Relaxed point defects in HfTaC2 (R-3m)

Each is one defect in a periodic cell, named by the atoms that it adds and removes. Nearby atoms may have rearranged, and its site needn't be the most stable one. Unless it was free, the lattice is the bulk crystal's, which may come from another functional.

Si in place of one Hf atom (C30Hf14SiTa15), relaxed in r2SCAN:
60
Lattice="-4.8129 8.3361 0 8.0215 -0.9262 -5.2597 -8.0215 -0.9262 -5.2597" pbc="T T T"
Hf -3.213 3.726 -10.513
C -1.512 -0.98 -9.21
C 1.503 -0.985 -9.216
C -0.003 1.839 -9.158
C -3.208 1.852 -9.159
C -1.606 4.64 -9.153
C -4.813 4.742 -9.214
Ta -3.23 0.011 -7.877
Ta 0.004 -0.001 -7.89
Ta -4.816 2.754 -7.874
Ta -1.603 2.773 -7.892
Ta -0.03 5.547 -7.909
Ta -6.398 5.568 -7.88
Ta -3.216 5.564 -7.883
C -4.815 0.926 -6.636
C -1.609 0.922 -6.631
C 1.609 0.924 -6.629
C -6.418 3.694 -6.627
C -3.216 3.704 -6.628
C 0.005 3.713 -6.625
C -8.033 6.488 -6.631
C -4.814 6.482 -6.621
C -1.594 6.489 -6.63
Hf -4.834 -0.921 -5.264
Hf -1.604 -0.924 -5.259
Hf -6.427 1.833 -5.259
Hf -3.207 1.853 -5.253
Hf 0.003 1.857 -5.264
Hf 3.209 1.858 -5.256
Hf -8.022 4.626 -5.263
Hf -4.816 4.627 -5.255
Hf -1.606 4.63 -5.266
Hf 1.615 4.651 -5.26
Hf -3.209 7.408 -5.26
Hf 0.021 7.405 -5.256
C -3.218 -0.005 -3.89
C 0.001 0.002 -3.898
C 3.22 -0.004 -3.888
C -4.818 2.77 -3.894
C -1.597 2.78 -3.891
C 1.605 2.79 -3.892
C -6.422 5.56 -3.891
C -3.204 5.562 -3.889
C 0.002 5.557 -3.883
Ta -4.782 0.937 -2.611
Ta -1.596 0.919 -2.636
Ta 1.585 0.916 -2.64
Ta -6.417 3.705 -2.63
Ta -3.21 3.711 -2.627
Ta 0.003 3.73 -2.645
Ta -4.817 6.485 -2.629
Ta -1.583 6.473 -2.642
C -3.206 1.843 -1.366
C -4.81 4.645 -1.361
C -1.605 4.632 -1.36
C 0 1.741 -1.306
C -6.316 7.468 -1.303
C -3.3 7.463 -1.309
Si 0 0 0
Hf -1.6 2.758 -0.006

Si in place of one Ta atom (C30Hf15SiTa14), relaxed in r2SCAN:
60
Lattice="-4.8129 8.3361 0 8.0215 -0.9262 -5.2597 -8.0215 -0.9262 -5.2597" pbc="T T T"
C -1.601 -0.934 -9.159
C 1.6 -0.932 -9.157
C -3.213 1.857 -9.16
C 0.002 1.857 -9.156
C -4.813 4.633 -9.169
C -1.605 4.631 -9.163
Ta -3.208 0 -7.887
Ta 0.004 0.001 -7.884
Ta 3.209 0.003 -7.887
Ta -4.817 2.778 -7.895
Ta -1.605 2.779 -7.892
Ta 1.599 2.772 -7.888
Ta -6.413 5.559 -7.888
Ta -3.213 5.556 -7.89
Ta -0.008 5.553 -7.885
C -4.815 0.922 -6.623
C -1.6 0.921 -6.619
C 1.603 0.926 -6.617
C -6.413 3.711 -6.622
C -3.212 3.713 -6.62
C -0.005 3.704 -6.619
C -8.021 6.484 -6.616
C -4.813 6.482 -6.61
C -1.604 6.481 -6.616
Hf -4.806 -0.922 -5.25
Hf 4.807 -0.921 -5.253
Hf 3.209 1.844 -5.255
Hf -9.624 1.852 -5.259
Hf -6.417 1.852 -5.26
Hf -3.211 1.853 -5.26
Hf 0 1.861 -5.264
Hf -8.029 4.627 -5.269
Hf -1.599 4.626 -5.266
Hf 1.608 4.634 -5.275
Hf -4.812 4.63 -5.243
Hf -6.415 7.41 -5.245
Hf -3.212 7.407 -5.244
C -3.212 -0.004 -3.896
C 3.213 0.001 -3.901
C -4.813 2.781 -3.892
C -1.602 2.781 -3.899
C 1.605 2.779 -3.903
C 0 5.56 -3.903
C -0.001 -0.06 -3.833
C -6.365 5.586 -3.832
C -3.257 5.586 -3.835
Ta -1.615 0.932 -2.634
Ta 1.609 0.933 -2.631
Ta -3.197 3.7 -2.626
Ta -0.001 3.702 -2.633
Si -4.813 6.484 -2.63
Ta -1.597 6.488 -2.634
C -3.211 1.85 -1.361
C 0 1.851 -1.368
C -1.601 4.635 -1.364
C -4.812 4.691 -1.426
C -6.369 7.382 -1.425
C -3.26 7.381 -1.427
Hf 0 0.001 -0.016
Hf -3.211 5.557 -0.015

Si in place of one C atom (C29Hf15SiTa15), relaxed in r2SCAN:
60
Lattice="-4.8129 8.3361 0 8.0215 -0.9262 -5.2597 -8.0215 -0.9262 -5.2597" pbc="T T T"
Hf -4.813 6.483 -10.509
C -1.615 -0.917 -9.17
C 1.615 -0.919 -9.168
C -3.209 1.851 -9.159
C 0.004 1.884 -9.183
C -4.813 4.614 -9.174
C -1.575 4.617 -9.185
Ta -0.003 0.139 -7.966
Ta -6.531 5.485 -7.967
Ta -3.093 5.483 -7.967
Ta -3.212 0.002 -7.895
Ta 3.21 0.001 -7.887
Ta -4.816 2.774 -7.898
Ta -1.612 2.774 -7.888
Ta 1.606 2.792 -7.87
Ta 0.01 5.55 -7.874
C -4.812 0.928 -6.627
C -1.609 0.941 -6.624
C 1.611 0.943 -6.62
C -6.423 3.689 -6.633
C -3.205 3.69 -6.628
C -0.001 3.705 -6.622
C -8.035 6.487 -6.63
Si -4.813 6.484 -6.62
C -1.591 6.48 -6.623
Hf -4.821 -0.923 -5.277
Hf 4.821 -0.922 -5.276
Hf -6.419 1.844 -5.281
Hf -3.205 1.855 -5.27
Hf 0.001 1.856 -5.258
Hf 3.212 1.865 -5.263
Hf -8.016 4.634 -5.267
Hf -1.608 4.625 -5.261
Hf 1.606 4.622 -5.265
Hf -1.693 -0.871 -5.168
Hf 1.694 -0.871 -5.168
Hf -4.812 4.527 -5.169
C -3.231 0.016 -3.872
C -0.001 0.01 -3.876
C 3.232 0.017 -3.874
C -4.812 2.751 -3.874
C -1.609 2.774 -3.893
C 1.603 2.775 -3.896
C -0.032 5.538 -3.922
C -6.419 5.557 -3.881
C -3.205 5.551 -3.88
Ta -1.593 0.941 -2.622
Ta 1.596 0.938 -2.624
Ta -3.195 3.706 -2.617
Ta -0.001 3.69 -2.634
Ta -4.814 6.484 -2.616
Ta -1.615 6.473 -2.618
C -3.208 1.855 -1.362
C -0.002 1.85 -1.361
C -4.81 4.634 -1.363
C -1.604 4.63 -1.366
C -6.412 7.41 -1.361
C -3.213 7.41 -1.364
Hf -1.612 2.781 -0.016
Hf -3.213 5.549 -0.009

Mo in place of one Hf atom (C30Hf14MoTa15), relaxed in r2SCAN:
60
Lattice="-4.8129 8.3361 0 8.0215 -0.9262 -5.2597 -8.0215 -0.9262 -5.2597" pbc="T T T"
Mo 0.004 -1.849 -10.514
C -1.596 -0.928 -9.157
C 1.602 -0.927 -9.157
C 0.005 1.848 -9.157
C -3.198 1.858 -9.155
C -4.807 4.641 -9.156
C -1.593 4.643 -9.149
Ta -3.203 -0.012 -7.892
Ta 0.003 -0.019 -7.909
Ta -4.818 2.79 -7.893
Ta -1.612 2.77 -7.89
Ta -6.389 5.573 -7.919
Ta -3.228 5.569 -7.913
C -4.805 0.93 -6.633
C -1.596 0.931 -6.624
C 1.607 0.931 -6.624
C -6.413 3.706 -6.62
C -3.201 3.709 -6.622
C 0.008 3.707 -6.624
C -8.019 6.488 -6.62
C -4.809 6.488 -6.628
C -1.599 6.487 -6.621
Hf -4.837 -0.925 -5.257
Hf -1.6 -0.925 -5.261
Hf 1.608 -0.923 -5.255
Hf 4.845 -0.923 -5.26
Hf -9.607 1.832 -5.255
Hf -6.428 1.833 -5.253
Hf -3.208 1.853 -5.253
Hf -8.022 4.629 -5.267
Hf -4.809 4.634 -5.267
Hf -1.597 4.635 -5.264
Hf -11.24 4.657 -5.261
Hf 1.623 4.656 -5.264
Hf 0.004 1.854 -5.249
Hf 3.217 1.859 -5.25
C -3.205 0.001 -3.895
C 0.004 0.001 -3.889
C 3.214 0 -3.896
C -4.813 2.781 -3.893
C -1.604 2.779 -3.894
C 1.608 2.782 -3.896
C -6.412 5.558 -3.892
C -3.209 5.558 -3.892
C 0 5.558 -3.883
Ta -4.81 0.924 -2.632
Ta -1.577 0.919 -2.603
Ta 1.585 0.915 -2.598
Ta -6.413 3.707 -2.628
Ta -3.192 3.718 -2.626
Ta 0.013 3.699 -2.623
Ta -8.017 6.49 -2.627
Ta -4.807 6.507 -2.608
Ta -1.6 6.499 -2.626
C -3.211 1.845 -1.367
C 0.003 1.846 -1.36
C -4.809 4.64 -1.359
C -1.607 4.63 -1.361
C -6.405 7.416 -1.359
C -3.21 7.417 -1.359

Mo in place of one Ta atom (C30Hf15MoTa14), relaxed in r2SCAN:
60
Lattice="-4.8129 8.3361 0 8.0215 -0.9262 -5.2597 -8.0215 -0.9262 -5.2597" pbc="T T T"
C -1.597 -0.923 -9.152
C 1.606 -0.923 -9.153
C 0.002 1.852 -9.152
C -4.809 4.632 -9.155
C -3.203 1.856 -9.15
C -1.603 4.631 -9.149
Ta -3.211 -0.003 -7.883
Ta 0.004 0.001 -7.88
Ta 3.219 0.007 -7.876
Ta -4.809 2.782 -7.896
Ta -1.594 2.786 -7.893
Ta -6.421 5.557 -7.891
Ta -3.196 5.563 -7.885
C -4.806 0.931 -6.624
C -1.602 0.927 -6.627
C 1.608 0.925 -6.63
C -6.411 3.707 -6.623
C -3.207 3.706 -6.624
C 0.004 3.707 -6.62
C -8.014 6.489 -6.627
C -4.808 6.487 -6.621
C -1.603 6.488 -6.628
Hf -6.413 1.855 -5.258
Hf -3.197 1.859 -5.252
Hf 0.01 1.85 -5.256
Hf 3.207 1.859 -5.26
Hf -8.017 4.637 -5.26
Hf -4.807 4.645 -5.25
Hf -1.6 4.641 -5.258
Hf 1.62 4.64 -5.283
Hf -9.622 7.409 -5.256
Hf 0.004 7.405 -5.258
Hf -6.4 7.409 -5.24
Hf -3.216 7.406 -5.233
C -3.204 -0.003 -3.895
C 0.003 0.02 -3.906
C 3.212 0.002 -3.896
C -4.808 2.787 -3.892
C -1.598 2.782 -3.887
C 1.609 2.784 -3.887
C -3.19 5.55 -3.905
C -6.426 5.551 -3.904
C 0.007 5.557 -3.888
Ta -1.577 0.901 -2.623
Ta 1.592 0.903 -2.622
Ta -6.396 3.733 -2.635
Ta -3.227 3.734 -2.633
Ta -0.002 3.703 -2.64
Ta -7.982 6.492 -2.63
Mo -4.809 6.487 -2.628
Ta -1.636 6.48 -2.626
C 0.004 1.849 -1.364
C -3.206 1.854 -1.369
C -4.808 4.616 -1.351
C -1.601 4.638 -1.362
C -6.428 7.423 -1.351
C -3.191 7.421 -1.352
Hf -1.608 2.776 -0.004
Hf -3.217 5.563 -0.017
Hf -4.81 8.327 -0.007

Mo in place of one C atom (C29Hf15MoTa15), relaxed in r2SCAN:
60
Lattice="-4.8129 8.3361 0 8.0215 -0.9262 -5.2597 -8.0215 -0.9262 -5.2597" pbc="T T T"
Hf -4.812 6.482 -10.481
C -3.208 1.854 -9.131
C -4.821 4.653 -9.054
C -1.583 -0.946 -9.044
C 1.583 -0.939 -9.036
Ta -3.208 -0.009 -7.88
Ta 3.223 0.011 -7.873
Ta 0.044 0.427 -7.874
Ta -4.823 2.786 -7.883
Ta -1.603 2.779 -7.892
Ta -6.819 5.333 -7.888
Ta -2.816 5.385 -7.885
Mo -4.841 6.463 -7.497
C -4.822 0.921 -6.607
C -1.613 0.976 -6.597
C 1.643 0.993 -6.594
C -6.464 3.647 -6.612
C -3.183 3.669 -6.61
C 0.029 3.722 -6.61
C -8.095 6.476 -6.615
C -1.534 6.481 -6.599
Hf -4.808 -0.923 -5.261
Hf 4.806 -0.927 -5.26
Hf -3.208 1.848 -5.252
Hf 6.405 1.849 -5.255
Hf -6.412 1.852 -5.26
Hf -8.03 4.627 -5.263
Hf 4.801 4.623 -5.259
Hf -1.617 -0.901 -5.237
Hf 1.62 -0.902 -5.241
Hf 0.009 1.874 -5.219
Hf 3.213 1.861 -5.233
Hf -4.806 4.603 -5.228
Hf -1.606 4.598 -5.24
Hf 1.6 4.623 -5.249
C -8.006 2.88 -3.959
C -9.528 5.521 -3.96
C -0.113 5.491 -3.951
C -3.183 -0.002 -3.897
C 0.001 0.007 -3.891
C 3.185 -0.004 -3.896
C -4.803 2.797 -3.898
C -1.629 2.756 -3.884
C 1.606 2.773 -3.872
C -6.396 5.571 -3.914
C -3.225 5.55 -3.907
Ta -1.599 0.923 -2.614
Ta 1.598 0.924 -2.614
Ta -0.05 3.603 -2.622
Ta -3.213 3.694 -2.607
Ta -6.355 3.798 -2.605
Ta -7.906 6.491 -2.616
Ta -4.812 6.495 -2.633
Ta -1.726 6.482 -2.624
C -1.635 4.613 -1.351
C -0.007 1.835 -1.326
C -3.201 1.851 -1.339
C -4.802 4.65 -1.332
C -6.399 7.416 -1.33
C -3.224 7.415 -1.331

Sb in place of one Hf atom (C30Hf14SbTa15), relaxed in r2SCAN:
60
Lattice="-4.8129 8.3361 0 8.0215 -0.9262 -5.2597 -8.0215 -0.9262 -5.2597" pbc="T T T"
Hf -3.198 3.694 -10.514
C -3.211 1.85 -9.152
C -0.004 1.842 -9.154
C -1.612 4.634 -9.157
C -1.597 -0.926 -9.134
C 1.593 -0.931 -9.133
C -4.813 4.637 -9.139
Ta -3.231 0.018 -7.871
Ta 0.004 0.023 -7.86
Ta -4.811 2.749 -7.87
Ta -1.602 2.774 -7.886
Ta -0.031 5.538 -7.91
Ta -3.195 5.552 -7.854
Ta -6.418 5.555 -7.85
C -4.82 0.924 -6.624
C -1.611 0.924 -6.621
C 1.611 0.929 -6.621
C -6.419 3.696 -6.622
C -3.214 3.701 -6.62
C 0.002 3.71 -6.628
C -8.031 6.486 -6.626
C -4.814 6.483 -6.617
C -1.595 6.487 -6.625
Hf -4.801 -0.924 -5.262
Hf -1.605 -0.924 -5.259
Hf -6.412 1.865 -5.257
Hf -3.205 1.856 -5.255
Hf 0.002 1.858 -5.268
Hf 3.208 1.856 -5.262
Hf -8.02 4.628 -5.257
Hf -4.815 4.626 -5.252
Hf -1.608 4.627 -5.265
Hf 1.599 4.618 -5.263
Hf -3.208 7.407 -5.261
Hf -0.012 7.408 -5.258
C -3.217 -0.004 -3.894
C 0.001 0.001 -3.902
C 3.218 -0.002 -3.894
C -4.815 2.774 -3.891
C -1.599 2.782 -3.899
C 1.606 2.787 -3.898
C -6.424 5.555 -3.899
C -3.202 5.559 -3.899
C 0.007 5.56 -3.895
Ta -1.618 0.931 -2.666
Ta 1.605 0.929 -2.67
Ta -4.817 6.461 -2.659
Ta -4.782 0.946 -2.609
Ta -6.417 3.705 -2.63
Ta -3.211 3.709 -2.633
Ta -0.001 3.734 -2.649
Ta -1.582 6.465 -2.648
C -3.201 1.85 -1.362
C 0 1.846 -1.381
C -4.809 4.642 -1.365
C -1.602 4.634 -1.367
C -6.406 7.415 -1.387
C -3.216 7.41 -1.385
Sb 0 0 0
Hf -1.615 2.789 -0.005

Sb in place of one Ta atom (C30Hf15SbTa14), relaxed in r2SCAN:
60
Lattice="-4.8129 8.3361 0 8.0215 -0.9262 -5.2597 -8.0215 -0.9262 -5.2597" pbc="T T T"
Hf 0.001 -1.831 -10.507
Hf -1.601 0.925 -10.513
Hf -3.197 3.695 -10.504
C -1.604 -0.932 -9.154
C 1.602 -0.931 -9.155
C -3.213 1.853 -9.157
C -0.003 1.85 -9.159
C -4.814 4.632 -9.167
C -1.608 4.631 -9.164
Ta -3.201 0.006 -7.885
Ta 0.004 0 -7.889
Ta 1.582 2.735 -7.893
Ta -4.816 2.778 -7.89
Ta -1.612 2.773 -7.894
Ta -6.413 5.558 -7.889
Ta -3.213 5.557 -7.89
Ta -0.047 5.554 -7.888
C -4.81 0.929 -6.62
C -1.6 0.926 -6.622
C 1.601 0.925 -6.618
C -6.415 3.71 -6.624
C -3.209 3.711 -6.625
C -0.003 3.705 -6.626
C -8.017 6.483 -6.615
C -4.812 6.483 -6.612
C -1.607 6.481 -6.616
Hf -1.616 -0.917 -5.275
Hf 1.612 -0.922 -5.274
Hf -6.417 1.852 -5.26
Hf -3.212 1.854 -5.266
Hf -0.003 1.872 -5.275
Hf -8.037 4.617 -5.277
Hf -4.814 4.609 -5.271
Hf -1.591 4.619 -5.275
Hf -4.797 -0.912 -5.242
Hf 4.799 -0.914 -5.245
Hf 3.211 1.833 -5.245
Hf 1.597 4.627 -5.246
C -3.208 0.003 -3.895
C 0 0.03 -3.891
C 3.211 0 -3.893
C -4.812 2.777 -3.895
C -1.597 2.783 -3.906
C 1.607 2.78 -3.901
C -6.444 5.54 -3.896
C -3.181 5.54 -3.892
C 0.003 5.56 -3.903
Ta -4.817 0.93 -2.63
Ta -1.635 0.966 -2.632
Ta 1.626 0.97 -2.626
Ta -3.178 3.665 -2.627
Ta 0.004 3.701 -2.629
Sb -4.813 6.484 -2.63
Ta -1.558 6.487 -2.631
C -3.216 1.849 -1.353
C -0.001 1.854 -1.365
C -4.813 4.601 -1.369
C -1.604 4.629 -1.365
C -6.444 7.427 -1.367
C -3.182 7.427 -1.364

Sb in place of one C atom (C29Hf15SbTa15), relaxed in r2SCAN:
60
Lattice="-4.8129 8.3361 0 8.0215 -0.9262 -5.2597 -8.0215 -0.9262 -5.2597" pbc="T T T"
Hf -4.808 6.485 -10.477
C -1.613 -0.909 -9.159
C 1.625 -0.913 -9.158
C -3.201 1.855 -9.158
C -4.81 4.607 -9.165
Ta -0.01 0.308 -7.998
Ta -6.658 5.401 -8.014
Ta -2.952 5.396 -8.001
Ta -3.201 0.003 -7.903
Ta 3.203 -0.004 -7.883
Ta -4.809 2.783 -7.909
Ta -1.598 2.782 -7.899
Ta 1.618 2.822 -7.852
Ta 0.044 5.547 -7.86
Sb -4.807 6.489 -6.682
C -4.807 0.93 -6.619
C -1.597 0.951 -6.613
C 1.605 0.953 -6.61
C -6.414 3.69 -6.647
C -3.207 3.686 -6.63
C 0.009 3.71 -6.619
C -8.026 6.493 -6.645
C -1.592 6.469 -6.619
Hf -4.816 -0.924 -5.288
Hf 4.823 -0.919 -5.289
Hf -6.417 1.849 -5.295
Hf -3.199 1.857 -5.274
Hf 0.006 1.865 -5.251
Hf 3.218 1.874 -5.262
Hf -8.006 4.64 -5.28
Hf -1.609 4.614 -5.262
Hf 1.607 4.613 -5.272
Hf -1.733 -0.835 -5.093
Hf 1.742 -0.835 -5.092
Hf -4.802 4.477 -5.09
C -8.001 2.853 -3.978
C -9.549 5.537 -3.979
C -0.07 5.519 -3.96
C -3.251 0.029 -3.851
C 0.003 0.015 -3.867
C 3.257 0.034 -3.855
C -4.808 2.728 -3.853
C -1.616 2.765 -3.891
C 1.608 2.773 -3.891
C -6.405 5.568 -3.884
C -3.209 5.553 -3.88
Ta -1.585 0.955 -2.606
Ta 1.603 0.952 -2.611
Ta -3.188 3.698 -2.602
Ta -0.018 3.665 -2.647
Ta -4.814 6.488 -2.597
Ta -1.642 6.461 -2.607
C 0.003 1.849 -1.35
C -3.205 1.854 -1.352
C -4.805 4.636 -1.352
C -1.607 4.628 -1.369
C -3.208 7.417 -1.351
C -6.408 7.416 -1.348
Hf -1.612 2.791 -0.031
Hf -3.21 5.54 -0.022

W in place of one Hf atom (C30Hf14Ta15W), relaxed in r2SCAN:
60
Lattice="-4.8129 8.3361 0 8.0215 -0.9262 -5.2597 -8.0215 -0.9262 -5.2597" pbc="T T T"
W 0.004 -1.849 -10.514
C -1.58 -0.938 -9.174
C 1.585 -0.937 -9.176
C 0.005 1.848 -9.159
C -3.198 1.858 -9.157
C -4.808 4.66 -9.172
C -1.593 4.644 -9.149
Ta -3.195 -0.012 -7.898
Ta 0.004 -0.012 -7.902
Ta -4.814 2.796 -7.898
Ta -1.606 2.775 -7.89
Ta -6.397 5.569 -7.909
Ta -3.218 5.567 -7.905
C -4.804 0.93 -6.637
C -1.596 0.929 -6.626
C 1.606 0.929 -6.625
C -6.413 3.706 -6.622
C -3.201 3.711 -6.624
C 0.008 3.708 -6.621
C -8.018 6.488 -6.621
C -4.809 6.487 -6.629
C -1.6 6.487 -6.62
Hf -4.826 -0.924 -5.258
Hf -1.599 -0.924 -5.26
Hf 1.607 -0.924 -5.256
Hf 4.834 -0.924 -5.26
Hf -9.611 1.837 -5.255
Hf -6.422 1.841 -5.255
Hf -3.207 1.854 -5.258
Hf 0.003 1.853 -5.252
Hf 3.215 1.857 -5.255
Hf -8.019 4.631 -5.262
Hf -4.808 4.635 -5.264
Hf -1.599 4.634 -5.258
Hf 1.618 4.648 -5.261
Hf -11.236 4.651 -5.261
C -3.204 0.002 -3.896
C 0.005 0.002 -3.887
C 3.213 0.001 -3.895
C -4.812 2.78 -3.895
C -1.603 2.778 -3.892
C 1.609 2.782 -3.894
C -6.411 5.56 -3.891
C -3.209 5.559 -3.89
C 0 5.558 -3.88
Ta -4.817 0.921 -2.638
Ta -1.587 0.921 -2.611
Ta 1.593 0.92 -2.608
Ta -6.413 3.707 -2.629
Ta -3.199 3.713 -2.626
Ta 0.009 3.693 -2.618
Ta -8.011 6.492 -2.621
Ta -4.809 6.5 -2.615
Ta -1.608 6.499 -2.62
C -3.211 1.844 -1.367
C -4.809 4.64 -1.358
C -1.606 4.63 -1.36
C 0.003 1.828 -1.345
C -6.389 7.425 -1.34
C -3.226 7.427 -1.342

W in place of one Ta atom (C30Hf15Ta14W), relaxed in r2SCAN:
60
Lattice="-4.8129 8.3361 0 8.0215 -0.9262 -5.2597 -8.0215 -0.9262 -5.2597" pbc="T T T"
C -1.602 -0.926 -9.154
C 1.602 -0.927 -9.155
C -3.208 1.854 -9.153
C -0.001 1.852 -9.153
C -4.813 4.63 -9.158
C -1.606 4.63 -9.151
Ta -3.213 -0.002 -7.89
Ta -0.001 0.001 -7.885
Ta 3.211 0.001 -7.886
Ta -4.812 2.778 -7.894
Ta -1.6 2.781 -7.889
Ta -6.422 5.557 -7.891
Ta -3.203 5.558 -7.888
C -4.812 0.927 -6.626
C -1.605 0.925 -6.626
C 1.605 0.925 -6.628
C -6.415 3.705 -6.624
C -3.211 3.705 -6.625
C 0 3.706 -6.62
C -8.02 6.485 -6.628
C -4.813 6.484 -6.621
C -1.606 6.485 -6.628
Hf 0.002 1.844 -5.252
Hf -6.417 1.852 -5.26
Hf -3.206 1.853 -5.258
Hf 3.206 1.861 -5.267
Hf -8.016 4.636 -5.254
Hf -4.812 4.637 -5.256
Hf -1.609 4.637 -5.254
Hf 1.61 4.634 -5.272
Hf -9.631 7.405 -5.265
Hf 0.004 7.404 -5.265
Hf -6.411 7.408 -5.25
Hf -3.214 7.407 -5.247
C -3.209 -0.006 -3.896
C -0.001 -0.004 -3.894
C 3.209 -0.001 -3.899
C -4.813 2.784 -3.894
C -1.604 2.779 -3.889
C 1.604 2.78 -3.891
C -6.413 5.559 -3.892
C -3.212 5.559 -3.894
C 0.001 5.556 -3.892
Ta -1.591 0.913 -2.626
Ta 1.597 0.914 -2.627
Ta -6.41 3.717 -2.632
Ta -3.222 3.718 -2.634
Ta -0.002 3.704 -2.633
Ta -8.005 6.488 -2.631
W -4.813 6.484 -2.63
Ta -1.621 6.479 -2.629
C 0 1.847 -1.366
C -3.209 1.853 -1.37
C -4.812 4.635 -1.366
C -1.604 4.637 -1.363
C -6.413 7.408 -1.366
C -3.213 7.408 -1.368
Hf -1.607 2.778 -0.002
Hf -3.215 5.559 -0.01
Hf -4.814 8.33 -0.004

W in place of one C atom (C29Hf15Ta15W), relaxed in r2SCAN:
60
Lattice="-4.8129 8.3361 0 8.0215 -0.9262 -5.2597 -8.0215 -0.9262 -5.2597" pbc="T T T"
Hf -1.61 0.925 -10.511
Hf -4.808 6.484 -10.486
C -3.204 1.856 -9.129
C -1.568 -0.951 -9.031
C 1.577 -0.943 -9.023
C -4.818 4.667 -9.042
Ta -3.206 -0.005 -7.879
Ta 3.23 0.016 -7.87
Ta 0.05 0.454 -7.865
Ta -4.82 2.784 -7.883
Ta -1.597 2.782 -7.891
Ta -6.838 5.322 -7.881
Ta -2.79 5.378 -7.876
W -4.836 6.467 -7.487
C -4.818 0.923 -6.606
C -1.611 0.983 -6.593
C 1.652 1.002 -6.59
C -6.465 3.642 -6.611
C -3.177 3.666 -6.608
C 0.036 3.725 -6.611
C -8.099 6.479 -6.614
C -1.522 6.484 -6.596
Hf -4.804 -0.922 -5.256
Hf 4.81 -0.926 -5.256
Hf -6.409 1.855 -5.255
Hf -8.026 4.629 -5.261
Hf 4.807 4.628 -5.257
Hf -1.607 -0.901 -5.246
Hf 1.619 -0.903 -5.249
Hf -3.205 1.849 -5.249
Hf 0.013 1.879 -5.214
Hf 3.219 1.863 -5.231
Hf -4.801 4.611 -5.238
Hf -1.602 4.597 -5.236
Hf 1.602 4.627 -5.247
C -8.001 2.888 -3.97
C -9.519 5.521 -3.971
C -0.116 5.489 -3.962
C -3.18 0.001 -3.895
C 0.005 0.009 -3.89
C 3.19 -0.001 -3.894
C -4.799 2.798 -3.896
C -1.627 2.756 -3.883
C 1.611 2.775 -3.87
C -6.39 5.574 -3.914
C -3.222 5.552 -3.908
Ta -1.596 0.924 -2.613
Ta 1.602 0.924 -2.615
Ta -0.048 3.6 -2.619
Ta -3.209 3.695 -2.607
Ta -6.346 3.804 -2.606
Ta -7.897 6.496 -2.616
Ta -4.807 6.499 -2.634
Ta -1.729 6.485 -2.624
C -1.634 4.614 -1.351
C -0.003 1.836 -1.324
C -3.197 1.853 -1.336
C -4.797 4.655 -1.33
C -6.393 7.418 -1.328
C -3.221 7.418 -1.33

Ir in place of one Hf atom (C30Hf14IrTa15), relaxed in r2SCAN:
60
Lattice="-4.8129 8.3361 0 8.0215 -0.9262 -5.2597 -8.0215 -0.9262 -5.2597" pbc="T T T"
C -1.578 -0.939 -9.158
C 1.577 -0.94 -9.155
C -0.001 1.839 -9.157
C -3.205 1.854 -9.161
C -1.603 4.643 -9.155
C -4.81 4.66 -9.159
Ta -3.244 0.01 -7.865
Ta 0 -0.013 -7.907
Ta -4.823 2.741 -7.866
Ta -1.618 2.76 -7.891
Ta -0.046 5.539 -7.916
Ta -6.385 5.575 -7.898
Ta -3.234 5.568 -7.902
C -4.814 0.925 -6.629
C -1.604 0.923 -6.628
C 1.607 0.927 -6.628
C -6.419 3.699 -6.624
C -3.211 3.708 -6.626
C 0.006 3.711 -6.631
C -8.029 6.487 -6.629
C -4.815 6.483 -6.621
C -1.596 6.489 -6.63
Hf -4.849 -0.919 -5.267
Hf -1.603 -0.923 -5.259
Hf -6.435 1.822 -5.257
Hf 0.002 1.858 -5.253
Hf 3.215 1.863 -5.25
Hf -8.027 4.621 -5.269
Hf -4.815 4.626 -5.267
Hf -1.605 4.628 -5.274
Hf -11.24 4.663 -5.254
Hf 1.623 4.661 -5.262
Hf -3.21 7.407 -5.26
Hf 0.037 7.403 -5.252
Hf -3.208 1.855 -5.245
C -3.217 -0.005 -3.889
C 0.002 0 -3.898
C 3.216 -0.003 -3.891
C -4.819 2.772 -3.888
C -1.601 2.776 -3.893
C 1.607 2.785 -3.896
C -6.42 5.557 -3.891
C -3.209 5.561 -3.891
C 0.001 5.558 -3.89
Ta 0.01 3.743 -2.653
Ta -1.569 6.473 -2.654
Ta -4.767 0.945 -2.603
Ta -1.579 0.915 -2.617
Ta 1.572 0.909 -2.621
Ta -6.417 3.705 -2.63
Ta -3.195 3.723 -2.629
Ta -4.813 6.497 -2.613
C -3.209 1.841 -1.364
C -0.003 1.824 -1.36
C -4.812 4.645 -1.362
C -1.607 4.63 -1.359
C -6.39 7.424 -1.365
C -3.235 7.423 -1.361
Ir 0 0 0
Hf -1.594 2.747 -0.006
